Relaxed structures from a DFT study of these cases:
- tetrakis(dimethylamido)hafnium adsorbed on a full inhibitor layer of trimethoxy(phenyl)silane (bound by SiPh(OMe)3 + H* → SiC8H11O2* + CH4O; 2.1 per nm²) on amorphous SiO2 with 4.1 OH per nm²
- the reaction O-H* + Hf(NMe2)4 → O-Hf(NMe2)3* + HNMe2 (Hf(NMe2)4 = tetrakis(dimethylamido)hafnium) at a full inhibitor layer of trimethoxy(phenyl)silane (bound by SiPh(OMe)3 + H* → SiC8H11O2* + CH4O; 2.1 per nm²) on amorphous SiO2 with 4.1 OH per nm²
- the reaction O-[C8H11O2Si]* + Hf(NMe2)4 → O-Hf(NMe2)3* + [C8H11O2Si]NMe2 (Hf(NMe2)4 = tetrakis(dimethylamido)hafnium) at a full inhibitor layer of trimethoxy(phenyl)silane (bound by SiPh(OMe)3 + H* → SiC8H11O2* + CH4O; 2.1 per nm²) on amorphous SiO2 with 4.1 OH per nm²
- tetrakis(dimethylamido)hafnium adsorbed on a full inhibitor layer of trimethoxy(phenyl)silane (bound by SiPh(OMe)3 + H* → SiC8H11O2* + CH4O; 2.1 per nm²), less one molecule per cell, on amorphous SiO2 with 4.1 OH per nm²
- the reaction O-H* + Hf(NMe2)4 → O-Hf(NMe2)3* + HNMe2 (Hf(NMe2)4 = tetrakis(dimethylamido)hafnium) at a full inhibitor layer of trimethoxy(phenyl)silane (bound by SiPh(OMe)3 + H* → SiC8H11O2* + CH4O; 2.1 per nm²), less one molecule per cell, on amorphous SiO2 with 4.1 OH per nm²
- the reaction O-[C8H11O2Si]* + Hf(NMe2)4 → O-Hf(NMe2)3* + [C8H11O2Si]NMe2 (Hf(NMe2)4 = tetrakis(dimethylamido)hafnium) at a full inhibitor layer of trimethoxy(phenyl)silane (bound by SiPh(OMe)3 + H* → SiC8H11O2* + CH4O; 2.1 per nm²), less one molecule per cell, on amorphous SiO2 with 4.1 OH per nm²

They can include metastable forms and reference structures, such as a clean host or a free molecule. Learned potentials proposed many of the starting structures, and made any amorphous part.

A slab (C24H56HfN4O64Si31), relaxed in r2SCAN+rVV10 with the first 34 atoms held:
180
Lattice="12.0481 0 0 -0.1842 12.0409 0 0 0 30" pbc="T T F"
H 6.495 8.504 6
H 1.397 2.37 6.221
H 5.891 4.253 6.189
H 11.44 11.547 6.236
O 0.269 11.591 6.618
O 0.771 2.226 6.933
O 8.161 3.645 7.092
H 10.633 4.226 7.212
Si 6.606 3.958 7.436
Si 6.571 8.685 7.449
Si 0.771 0.764 7.654
O 7.192 10.182 7.744
H 2.94 4.14 7.884
Si 9.444 3.98 8.027
O 5.941 2.668 8.148
O 7.549 7.546 8.092
O 5.076 8.57 8.086
O 2.237 0.405 8.21
O 6.488 5.182 8.481
O 9.145 0.083 8.704
O 11.695 0.874 8.784
O 9.067 5.368 8.81
O 3.884 10.753 8.875
O 9.703 2.679 8.951
Si 7.654 6.183 8.968
Si 7.948 10.878 9.001
Si 3.326 0.06 9.346
Si 10.2 1.178 9.301
Si 4.285 9.267 9.312
O 8.806 9.659 9.647
O 2.968 8.441 9.835
O 6.863 11.426 10.101
O 5.329 9.28 10.562
O 2.308 11.819 10.685
Si 3.003 4.292 9.331
O 3.022 5.889 9.459
O 4.476 1.16 9.662
Si 5.363 2.516 9.664
O 4.367 3.736 9.994
O 1.784 3.603 10.154
O 7.32 6.455 10.524
Si 2.853 7.02 10.566
O 6.541 2.652 10.783
O 10.35 1.093 10.903
Si 9.189 9.483 11.218
O 1.409 6.785 11.265
O 10.673 10.022 11.461
O 11.734 3.246 11.609
O 4.132 7.035 11.578
Si 1.298 3.308 11.675
O 9.01 7.973 11.744
Si 7.097 11.5 11.705
O 9.057 3.16 11.814
Si 4.981 8.396 11.918
O 7.958 0.872 12.001
Si 10.458 2.318 11.972
Si 7.608 2.442 11.987
Si 7.679 7.072 11.967
Si 2.004 0.296 12.132
O 8.152 10.354 12.108
O 1.989 1.931 12.222
O 0.313 11.84 12.336
O 6.41 7.941 12.523
O 1.706 4.577 12.641
Si 1.168 6.119 12.727
O 5.855 11.371 12.735
Si 11.434 10.601 12.763
O 4.008 9.265 12.866
O 8.006 5.933 13.05
O 0.323 9.362 13.222
O 11.698 6.143 13.303
O 2.744 11.623 13.259
O 10.746 1.742 13.442
O 7.041 2.755 13.478
H 4.071 5.659 13.563
O 1.941 7.166 13.717
Si 3.367 10.289 13.947
O 10.372 11.17 13.855
H 5.493 4.731 14.061
Si 1.161 8.493 14.299
C 4.545 5.157 14.401
H 7.926 10.316 14.391
Si 5.931 11.336 14.388
Si 10.285 0.62 14.533
Si 8.567 5.72 14.552
O 8.685 0.909 14.683
H 3.898 4.346 14.748
O 9.284 4.275 14.661
Si 7.377 1.844 14.806
H 0.291 3.01 14.778
Si 11.302 6.539 14.851
O 9.717 6.83 14.892
O 2.29 9.49 14.863
O 7.112 10.366 14.904
O 4.541 10.741 14.943
O 6.151 0.802 14.972
O 0.058 7.885 15.317
O 4.733 6.117 15.447
H 9.019 3.78 15.453
H 1.3 1.778 15.583
C 0.953 2.808 15.616
H 1.807 3.49 15.589
O 7.388 5.888 15.627
O 11.796 5.357 15.819
O 10.988 0.701 15.937
O 7.568 2.756 16.124
H 5.258 8.791 16.164
Si 6.001 5.99 16.449
H 10.183 10.28 16.415
H 6.895 3.378 16.493
H 3.447 1.211 16.771
O 0.223 2.979 16.865
H 1.861 6.574 16.911
H 2.879 10.906 16.977
H 8.485 11.769 17.064
O 5.969 4.53 17.239
Si 11.783 4.525 17.209
C 5.561 8.653 17.193
H 9.267 1.974 17.328
H 3.918 4.147 17.304
H 10.98 8.95 17.26
C 10.363 9.848 17.4
N 1.711 0.352 17.643
C 5.961 7.388 17.638
H 1.346 10.288 17.604
C 2.795 1.307 17.658
H 2.429 2.334 17.697
H 9.586 6.332 17.661
H 5.227 10.711 17.694
C 2.104 11.059 17.739
O 10.262 4.349 17.756
H 9.395 9.517 17.812
H 7.362 0.612 17.873
Hf 11.72 0.683 17.896
C 4.799 4.1 17.949
C 8.402 0.274 17.966
C 1.755 6.362 17.97
C 5.543 9.74 18.057
N 9.316 1.411 18.174
H 4.96 3.071 18.264
H 8.469 5.131 18.332
C 9.512 5.441 18.292
N 11.024 10.793 18.28
C 0.827 5.403 18.405
H 3.444 1.159 18.54
H 3.247 7.802 18.53
H 2.587 10.899 18.719
H 4.627 4.732 18.823
H 8.297 11.633 18.814
H 7.896 2.818 18.886
C 2.542 7.057 18.881
C 6.335 7.238 18.979
C 8.772 2.264 19.244
H 9.857 5.69 19.299
H -0.042 9.236 19.315
H 6.639 6.264 19.352
C 5.918 9.573 19.386
C 11.39 10.127 19.516
H 9.53 2.961 19.589
H 1.752 2.282 19.746
C 0.717 5.158 19.78
C 6.313 8.321 19.848
N 11.906 1.358 19.883
H 8.46 1.641 20.08
H 0.008 4.417 20.137
H 10.501 9.785 20.07
H 5.899 10.419 20.064
C 2.418 6.798 20.242
H -0.083 10.79 20.165
C 1.093 1.823 20.481
H 10.14 0.432 20.56
C 1.508 5.846 20.691
C 10.996 0.988 20.945
H 6.601 8.191 20.884
H 1.649 1.004 20.97
H 3.029 7.345 20.95
H 0.906 2.58 21.261
H 10.619 1.857 21.511
H 11.494 0.333 21.679
H 1.41 5.644 21.752

A slab (C22H49HfN3O64Si31), relaxed in r2SCAN+rVV10 with the first 34 atoms held:
170
Lattice="12.0481 0 0 -0.1842 12.0409 0 0 0 30" pbc="T T F"
H 6.495 8.504 6
H 1.397 2.37 6.221
H 5.891 4.253 6.189
H 11.44 11.547 6.235
O 0.269 11.591 6.618
O 0.771 2.226 6.933
O 8.161 3.645 7.092
H 10.633 4.226 7.212
Si 6.606 3.958 7.436
Si 6.571 8.685 7.449
Si 0.771 0.764 7.654
O 7.192 10.182 7.744
H 2.94 4.14 7.884
Si 9.444 3.98 8.027
O 5.941 2.668 8.148
O 7.549 7.546 8.092
O 5.076 8.57 8.086
O 2.237 0.405 8.21
O 6.488 5.182 8.481
O 9.145 0.083 8.704
O 11.695 0.874 8.784
O 9.067 5.368 8.81
O 3.884 10.753 8.875
O 9.703 2.679 8.951
Si 7.654 6.183 8.968
Si 7.948 10.878 9.001
Si 3.326 0.06 9.346
Si 10.2 1.178 9.301
Si 4.285 9.267 9.312
O 8.806 9.659 9.647
O 2.968 8.441 9.835
O 6.863 11.426 10.101
O 5.329 9.28 10.562
O 2.308 11.819 10.685
Si 3.011 4.292 9.329
O 3.026 5.889 9.455
O 4.473 1.162 9.662
Si 5.365 2.514 9.667
O 4.375 3.739 9.994
O 1.795 3.599 10.151
O 7.318 6.451 10.524
Si 2.855 7.019 10.562
O 6.532 2.637 10.797
O 10.348 1.102 10.901
Si 9.183 9.475 11.218
O 1.409 6.784 11.258
O 10.671 10.006 11.461
O 11.729 3.27 11.577
O 4.13 7.034 11.578
Si 1.295 3.311 11.668
O 9.004 7.966 11.749
Si 7.097 11.5 11.705
O 9.041 3.173 11.799
Si 10.45 2.349 11.944
Si 4.979 8.395 11.918
O 7.963 0.869 12.018
Si 7.602 2.438 12.003
Si 7.675 7.063 11.971
Si 1.999 0.291 12.131
O 8.15 10.351 12.106
O 1.971 1.927 12.223
O 0.308 11.831 12.328
O 6.405 7.934 12.525
O 1.707 4.576 12.638
Si 1.164 6.118 12.718
O 5.849 11.37 12.731
Si 11.423 10.6 12.76
O 4.002 9.258 12.871
O 7.999 5.921 13.053
O 11.694 6.138 13.287
O 0.294 9.366 13.261
O 2.73 11.612 13.264
O 10.744 1.783 13.415
O 7.051 2.75 13.5
H 4.066 5.873 13.694
O 1.93 7.17 13.711
O 10.351 11.196 13.829
Si 3.36 10.279 13.955
H 5.437 4.857 14.169
Si 1.144 8.484 14.317
H 7.95 10.359 14.435
Si 5.929 11.332 14.385
Si 10.289 0.654 14.487
C 4.517 5.334 14.521
Si 8.561 5.696 14.554
O 8.705 0.921 14.723
O 9.264 4.245 14.668
Si 7.383 1.845 14.84
H 0.671 2.817 14.837
Si 11.3 6.499 14.843
H 3.827 4.557 14.863
O 9.719 6.799 14.89
O 2.28 9.484 14.878
O 7.104 10.354 14.895
O 4.538 10.735 14.945
O 6.161 0.793 14.975
O 0.055 7.842 15.33
H 9.015 3.757 15.47
O 7.394 5.873 15.635
O 4.768 6.267 15.58
C 1.271 2.813 15.746
H 2.004 3.624 15.711
O 11.099 0.768 15.836
O 11.778 5.275 15.77
H 1.789 1.86 15.851
O 7.556 2.739 16.168
H 10.126 10.262 16.176
H 5.438 8.891 16.298
H 6.891 3.362 16.535
Si 6.064 6.051 16.532
H 1.975 6.444 16.471
O 0.401 2.971 16.897
Si 11.923 4.519 17.201
H 10.637 8.93 17.212
C 10.163 9.922 17.21
H 2.975 11.089 17.246
O 5.986 4.594 17.314
C 5.824 8.739 17.298
H 3.959 4.136 17.503
H 3.502 1.453 17.642
H 9.645 6.224 17.629
C 1.93 6.416 17.553
H 9.128 9.789 17.566
Hf 11.779 0.701 17.722
C 6.187 7.453 17.716
H 3.375 7.985 17.749
H 1.456 10.338 17.769
H 5.66 10.815 17.806
O 10.485 4.32 17.915
N 10.897 10.853 18.039
C 2.184 11.113 18.01
N 1.726 0.377 18.072
C 4.855 4.24 18.12
C 1.064 5.522 18.199
C 5.945 9.828 18.151
H 9.059 1.076 18.336
C 9.634 5.383 18.33
C 2.733 7.288 18.274
C 2.703 1.394 18.4
H 8.619 4.987 18.378
H 2.244 2.384 18.48
H 5.074 3.287 18.601
H 4.668 5.001 18.882
C 6.672 7.288 19.019
H 2.656 10.855 18.972
C 9.413 1.59 19.238
H 8.984 2.603 19.217
N 10.859 1.62 19.285
H 9.928 5.747 19.319
H 3.195 1.178 19.362
H 6.948 6.3 19.373
H 11.568 9.377 19.397
C 6.436 9.647 19.439
C 11.02 10.333 19.388
C 1.059 5.511 19.601
C 2.709 7.266 19.663
H 10.033 10.15 19.844
C 6.798 8.376 19.874
H 11.562 11.031 20.034
H 8.989 1.059 20.106
H 0.397 4.836 20.131
H 6.538 10.497 20.104
H 3.337 7.95 20.224
C 1.881 6.366 20.326
H 0.393 2.315 20.467
C 11.349 2.267 20.47
H 10.962 3.297 20.557
H 7.176 8.234 20.88
H 11.041 1.738 21.387
H 1.86 6.343 21.41

A slab (C16H32O64Si31), relaxed in r2SCAN+rVV10 with the first 34 atoms held:
143
Lattice="12.0481 0 0 -0.1842 12.0409 0 0 0 30" pbc="T T F"
H 6.495 8.504 6
H 1.397 2.37 6.221
H 5.891 4.253 6.189
H 11.44 11.547 6.235
O 0.269 11.591 6.618
O 0.771 2.226 6.933
O 8.161 3.645 7.092
H 10.633 4.226 7.212
Si 6.606 3.958 7.436
Si 6.571 8.685 7.449
Si 0.771 0.764 7.654
O 7.192 10.182 7.744
H 2.94 4.14 7.884
Si 9.444 3.98 8.027
O 5.941 2.668 8.148
O 7.549 7.546 8.092
O 5.076 8.57 8.086
O 2.237 0.405 8.21
O 6.488 5.182 8.481
O 9.145 0.083 8.704
O 11.695 0.874 8.784
O 9.067 5.368 8.81
O 3.884 10.753 8.875
O 9.703 2.679 8.951
Si 7.654 6.183 8.968
Si 7.948 10.878 9.001
Si 3.326 0.06 9.346
Si 10.2 1.178 9.301
Si 4.285 9.267 9.312
O 8.806 9.659 9.647
O 2.968 8.441 9.835
O 6.863 11.426 10.101
O 5.329 9.28 10.562
O 2.308 11.819 10.685
Si 3.021 4.3 9.331
O 3.033 5.895 9.467
O 4.47 1.163 9.659
Si 5.368 2.51 9.671
O 4.384 3.741 9.996
O 1.802 3.619 10.158
O 7.315 6.456 10.52
Si 2.858 7.025 10.575
O 6.52 2.604 10.822
O 10.343 1.093 10.9
Si 9.193 9.476 11.211
O 1.407 6.798 11.268
O 10.673 10.031 11.444
O 11.709 3.278 11.53
O 4.132 7.038 11.591
Si 1.271 3.327 11.661
O 9.024 7.965 11.734
Si 7.098 11.486 11.708
O 9.028 3.167 11.775
Si 10.441 2.357 11.921
Si 4.982 8.398 11.927
Si 7.606 2.414 12.021
Si 7.687 7.072 11.96
Si 2.004 0.304 12.129
O 7.976 0.845 12.053
O 8.15 10.333 12.103
O 1.956 1.944 12.214
O 0.315 11.842 12.343
O 6.42 7.941 12.519
O 1.632 4.592 12.652
Si 1.135 6.152 12.731
O 5.853 11.34 12.729
Si 11.417 10.613 12.752
O 3.999 9.269 12.867
O 8.036 5.923 13.025
H 5.607 4.87 13.207
O 0.275 9.367 13.24
H 3.838 4.802 13.3
O 11.662 6.207 13.305
O 2.755 11.647 13.258
O 10.746 1.811 13.396
O 7.104 2.732 13.528
O 1.911 7.19 13.729
O 10.325 11.205 13.81
C 4.754 4.791 13.883
Si 3.378 10.305 13.949
Si 1.14 8.521 14.312
H 7.921 10.225 14.292
H 4.823 3.841 14.424
Si 5.962 11.299 14.386
Si 10.341 0.667 14.467
Si 8.54 5.742 14.553
O 9.217 4.282 14.67
O 4.721 5.898 14.783
O 8.811 1.002 14.874
Si 7.43 1.862 14.894
H 2.215 2.313 14.88
Si 11.275 6.586 14.859
O 9.69 6.847 14.931
O 2.262 9.539 14.856
O 7.152 10.32 14.864
O 4.556 10.742 14.944
O 6.249 0.755 14.963
H 2.322 4.014 15.37
O 0.044 7.919 15.351
H 9.419 3.963 15.568
O 7.316 6.002 15.558
O 11.343 0.689 15.725
C 2.071 3.006 15.708
O 11.788 5.405 15.823
H 11.864 1.505 15.868
Si 5.765 6.032 16.018
O 0.7 2.928 16.12
O 7.424 2.75 16.229
H 2.725 2.725 16.536
H 6.735 3.409 16.454
H 3.21 7.298 16.696
Si 11.941 4.166 16.831
C 5.336 7.57 16.926
O 5.675 4.674 16.963
O 10.433 3.609 17.099
C 3.994 7.924 17.113
H 7.373 8.182 17.269
C 6.327 8.417 17.434
H 3.685 4.784 17.605
C 3.651 9.082 17.796
H 10.546 1.703 17.932
H 0.681 6.811 17.926
H 2.608 9.357 17.906
C 4.675 4.494 17.965
H 8.999 2.556 18.094
C 10.079 2.671 18.126
C 5.986 9.578 18.115
H 4.656 3.438 18.236
C 0.819 4.699 18.334
C 4.649 9.908 18.3
H 6.765 10.237 18.48
C 1.061 6.052 18.603
H 4.913 5.089 18.848
H 4.384 10.824 18.816
H 1.185 2.685 19.019
H 10.388 3.051 19.103
C 1.343 3.742 19.215
C 1.799 6.436 19.716
H 1.995 7.486 19.9
C 2.073 4.123 20.332
C 2.303 5.473 20.582
H 2.47 3.371 21.004
H 2.881 5.773 21.448

A slab (C24H56HfN4O64Si31), relaxed in r2SCAN+rVV10 with the first 34 atoms held:
180
Lattice="12.0481 0 0 -0.1842 12.0409 0 0 0 30" pbc="T T F"
H 6.495 8.504 6
H 1.397 2.37 6.221
H 5.891 4.253 6.189
H 11.44 11.547 6.236
O 0.269 11.591 6.618
O 0.771 2.226 6.933
O 8.161 3.645 7.092
H 10.633 4.226 7.212
Si 6.606 3.958 7.436
Si 6.571 8.685 7.449
Si 0.771 0.764 7.654
O 7.192 10.182 7.744
H 2.94 4.14 7.884
Si 9.444 3.98 8.027
O 5.941 2.668 8.148
O 7.549 7.546 8.092
O 5.076 8.57 8.086
O 2.237 0.405 8.21
O 6.488 5.182 8.481
O 9.145 0.083 8.704
O 11.695 0.874 8.784
O 9.067 5.368 8.81
O 3.884 10.753 8.875
O 9.703 2.679 8.951
Si 7.654 6.183 8.968
Si 7.948 10.878 9.001
Si 3.326 0.06 9.346
Si 10.2 1.178 9.301
Si 4.285 9.267 9.312
O 8.806 9.659 9.647
O 2.968 8.441 9.835
O 6.863 11.426 10.101
O 5.329 9.28 10.562
O 2.308 11.819 10.685
Si 2.997 4.308 9.34
O 2.968 5.899 9.519
O 4.471 1.169 9.665
Si 5.362 2.524 9.671
O 4.374 3.754 9.986
O 1.79 3.602 10.167
O 7.295 6.469 10.512
Si 2.818 7.043 10.623
O 6.527 2.652 10.816
O 10.384 1.108 10.896
Si 9.215 9.466 11.204
O 1.407 6.8 11.399
O 10.727 9.958 11.387
O 11.751 3.287 11.637
O 4.117 7.068 11.614
Si 1.319 3.336 11.697
O 9.01 7.961 11.729
Si 7.136 11.499 11.702
O 9.075 3.175 11.785
Si 10.48 2.343 11.95
Si 4.981 8.421 11.931
O 8.014 0.87 11.954
Si 7.641 2.432 11.982
Si 7.665 7.08 11.953
Si 2.022 0.32 12.126
O 8.206 10.364 12.102
O 1.998 1.948 12.229
O 0.329 11.852 12.297
O 6.415 7.967 12.522
O 1.76 4.576 12.68
Si 11.534 10.536 12.659
O 5.92 11.393 12.768
Si 1.221 6.113 12.882
O 4.035 9.317 12.883
O 7.961 5.914 13.013
O 0.517 9.354 13.047
O 2.776 11.679 13.257
O 10.753 1.71 13.403
H 4.296 5.536 13.405
O 7.162 2.685 13.517
O 11.836 6.041 13.634
O 2.025 7.194 13.819
O 10.456 11.043 13.773
Si 3.396 10.351 13.957
H 5.524 4.444 14.068
C 4.612 5.002 14.297
Si 1.223 8.555 14.275
Si 10.362 0.489 14.396
H 7.919 10.192 14.415
Si 5.984 11.318 14.421
Si 8.637 5.777 14.479
H 3.827 4.299 14.59
O 9.453 4.387 14.591
O 8.783 0.735 14.665
O 9.689 6.991 14.711
Si 7.536 1.756 14.827
H 0.593 2.733 14.863
O 2.308 9.581 14.882
O 7.099 10.262 14.914
O 4.562 10.795 14.964
O 6.28 0.765 15.051
Si 11.26 6.712 15.054
O 0.021 8.132 15.247
H 9.149 3.774 15.279
O 4.816 5.956 15.346
H 0.838 4.32 15.628
O 7.49 5.858 15.612
O 11.24 0.516 15.741
C 0.713 3.257 15.81
O 7.857 2.689 16.1
H 11.226 1.379 16.195
H 5.272 8.666 16.188
H 1.58 2.853 16.341
Si 6.063 5.846 16.367
O 11.456 5.906 16.412
H 9.223 9.203 16.442
H 7.177 3.312 16.456
O 11.563 3.048 16.566
H 1.941 5.77 16.736
H 2.827 7.302 16.689
H 4.076 3.828 17.116
O 6.098 4.356 17.099
H 9.459 4.879 17.184
H 8.739 7.676 17.173
C 5.549 8.477 17.218
H 11.197 10.338 17.202
C 2.439 6.519 17.354
C 9.231 8.628 17.379
C 5.937 7.193 17.614
C 4.97 3.76 17.742
H 3.314 6.05 17.823
H 5.223 10.513 17.797
H 5.201 2.71 17.923
N 10.575 8.433 17.869
H 8.607 9.177 18.103
C 5.521 9.525 18.129
C 11.238 9.7 18.096
Si 11.368 3.007 18.18
O 10.21 1.881 18.315
C 9.379 4.822 18.266
Hf 11.588 6.747 18.332
H 0.244 9.556 18.349
H 0.578 0.458 18.355
N 1.545 7.054 18.364
H 8.642 4.059 18.536
H 2.612 8.867 18.538
H 4.771 4.256 18.693
H 9.019 5.786 18.656
H 9.547 0.028 18.835
C 1.226 1.137 18.904
N 10.712 4.522 18.855
H 10.771 10.254 18.928
C 0.884 2.494 19.021
C 6.288 6.984 18.954
C 2.248 8.038 19.165
C 9.819 0.968 19.317
H 6.59 5.995 19.286
H 2.457 11.633 19.371
C 2.393 0.642 19.474
C 5.875 9.301 19.455
H 3.136 7.6 19.646
C 1.761 3.344 19.703
H 1.546 4.407 19.774
H 8.947 1.351 19.854
C 6.258 8.029 19.869
H 1.597 8.445 19.938
H 10.625 0.78 20.033
C 3.233 1.497 20.178
H 9.639 8.329 20.216
H 5.856 10.117 20.168
C 2.919 2.847 20.29
C 10.504 4.288 20.312
N 11.377 7.165 20.39
H 9.854 3.421 20.474
H 4.135 1.111 20.639
H 10.039 5.17 20.748
H 3.577 3.516 20.833
H 11.454 4.12 20.812
H 6.534 7.854 20.903
H 1.064 6.157 21.021
C 10.298 7.924 20.985
C 0.211 6.7 21.436
H 10.679 8.763 21.592
H 9.683 7.311 21.672
H 0.614 7.542 22.023
H 11.755 6.038 22.163

A slab (C14H39HfN3O62Si30), relaxed in r2SCAN+rVV10 with the first 34 atoms held:
149
Lattice="12.0481 0 0 -0.1842 12.0409 0 0 0 30" pbc="T T F"
H 6.495 8.504 6
H 1.397 2.37 6.221
H 5.891 4.253 6.189
H 11.44 11.547 6.235
O 0.269 11.591 6.618
O 0.771 2.226 6.933
O 8.161 3.645 7.092
H 10.633 4.226 7.212
Si 6.606 3.958 7.436
Si 6.571 8.685 7.449
Si 0.771 0.764 7.654
O 7.192 10.182 7.744
H 2.94 4.14 7.884
Si 9.444 3.98 8.027
O 5.941 2.668 8.148
O 7.549 7.546 8.092
O 5.076 8.57 8.086
O 2.237 0.405 8.21
O 6.488 5.182 8.481
O 9.145 0.083 8.704
O 11.695 0.874 8.784
O 9.067 5.368 8.81
O 3.884 10.753 8.875
O 9.703 2.679 8.951
Si 7.654 6.183 8.968
Si 7.948 10.878 9.001
Si 3.326 0.06 9.346
Si 10.2 1.178 9.301
Si 4.285 9.267 9.312
O 8.806 9.659 9.647
O 2.968 8.441 9.835
O 6.863 11.426 10.101
O 5.329 9.28 10.562
O 2.308 11.819 10.685
Si 3.01 4.298 9.33
O 3.011 5.893 9.465
O 4.47 1.164 9.661
Si 5.362 2.516 9.665
O 4.377 3.745 9.992
O 1.795 3.602 10.149
O 7.318 6.449 10.525
Si 2.845 7.025 10.574
O 6.532 2.63 10.794
O 10.351 1.103 10.902
Si 9.193 9.475 11.216
O 1.406 6.789 11.287
O 10.675 10.018 11.47
O 11.728 3.279 11.563
O 4.131 7.038 11.577
Si 1.293 3.32 11.666
O 9.014 7.964 11.733
Si 7.1 11.486 11.707
O 9.042 3.17 11.795
Si 10.456 2.355 11.937
Si 4.979 8.397 11.919
O 7.966 0.857 12.019
Si 7.608 2.426 11.992
Si 7.68 7.068 11.968
Si 2.001 0.299 12.128
O 8.16 10.345 12.107
O 1.97 1.934 12.213
O 0.313 11.835 12.338
O 6.41 7.941 12.518
O 1.702 4.577 12.643
O 5.861 11.338 12.738
Si 1.169 6.124 12.755
Si 11.433 10.6 12.772
O 3.993 9.264 12.86
O 8.015 5.938 13.056
H 4.205 5.521 13.316
O 0.304 9.36 13.254
O 2.743 11.63 13.258
O 10.755 1.802 13.414
O 11.716 6.13 13.366
O 7.067 2.728 13.493
O 1.947 7.181 13.731
Si 3.363 10.291 13.944
O 10.375 11.202 13.857
H 5.504 4.572 14.051
C 4.549 5.072 14.242
Si 1.154 8.494 14.327
H 7.947 10.278 14.449
Si 5.941 11.284 14.394
Si 10.324 0.668 14.486
H 3.821 4.33 14.577
Si 8.548 5.783 14.582
O 8.745 0.929 14.755
Si 7.392 1.812 14.823
O 9.2 4.324 14.811
Si 11.307 6.533 14.918
O 9.727 6.863 14.884
O 2.28 9.512 14.877
O 7.103 10.297 14.91
O 4.535 10.728 14.944
O 6.19 0.75 14.965
H 1.575 3.238 15.043
H 1.732 1.485 15.189
O 4.674 6.107 15.225
O 0.073 7.89 15.366
H 8.727 3.784 15.474
O 7.338 6.054 15.604
C 1.829 2.432 15.738
O 11.174 0.746 15.834
O 11.748 5.379 15.937
H 2.888 2.536 16.016
O 7.504 2.748 16.129
H 11.702 1.522 16.17
Si 5.884 6.049 16.299
H 4.221 8.472 16.302
H 6.812 3.387 16.434
N 0.949 2.454 16.906
O 5.888 4.566 17.055
C 4.777 8.466 17.23
H 9.859 2.649 17.311
H 1.27 0.418 17.385
Hf 0.176 4.296 17.492
H 3.849 4.462 17.519
C 5.65 7.409 17.507
H 1.676 7.086 17.588
C 1.32 1.408 17.855
C 4.824 4.163 17.917
H 3.94 10.322 17.894
H 4.855 3.076 18.008
C 4.61 9.505 18.135
H 2.343 1.547 18.234
C 9.657 3.03 18.317
H 8.699 3.565 18.279
C 2.005 6.633 18.526
H 3.102 6.643 18.538
H 0.632 1.408 18.703
N 1.483 5.285 18.655
C 6.35 7.417 18.72
N 10.733 3.883 18.787
H 4.961 4.613 18.902
H 9.526 2.15 18.964
H 7.039 6.61 18.952
C 5.307 9.495 19.337
H 1.663 7.273 19.351
C 6.177 8.449 19.632
H 3.008 4.534 19.926
C 1.917 4.636 19.878
H 1.485 3.633 19.964
H 5.178 10.305 20.046
C 10.463 4.404 20.108
H 9.518 4.966 20.13
H 11.259 5.076 20.431
H 6.723 8.444 20.568
H 10.375 3.594 20.849
H 1.604 5.205 20.765

A molecule (C10H17NO2Si), relaxed in r2SCAN+rVV10:
31
C10H17NO2Si
Si -0.607 -0.302 -0.087
C 2.098 -0.391 -1.037
C 3.464 -0.153 -0.937
C 3.978 0.497 0.179
C 3.123 0.911 1.194
C 1.759 0.674 1.088
C 1.22 0.018 -0.026
H 1.701 -0.895 -1.911
H 4.129 -0.474 -1.731
H 5.043 0.683 0.256
H 3.52 1.421 2.064
H 1.098 1.008 1.883
C -0.466 -2.707 1.056
O -1.074 -1.425 1.014
H -0.982 -3.301 1.81
H -0.544 -3.217 0.09
H 0.591 -2.633 1.326
C -2.144 -1.16 -2.093
O -0.845 -0.84 -1.62
H -2.825 -0.31 -1.983
H -2.068 -1.419 -3.149
H -2.565 -2.013 -1.55
C -2.493 1.185 1.377
N -1.548 1.061 0.289
C -1.368 2.281 -0.471
H -2.574 0.242 1.914
H -2.182 1.964 2.087
H -3.489 1.459 1.006
H -2.311 2.61 -0.928
H -0.643 2.13 -1.273
H -1 3.099 0.162
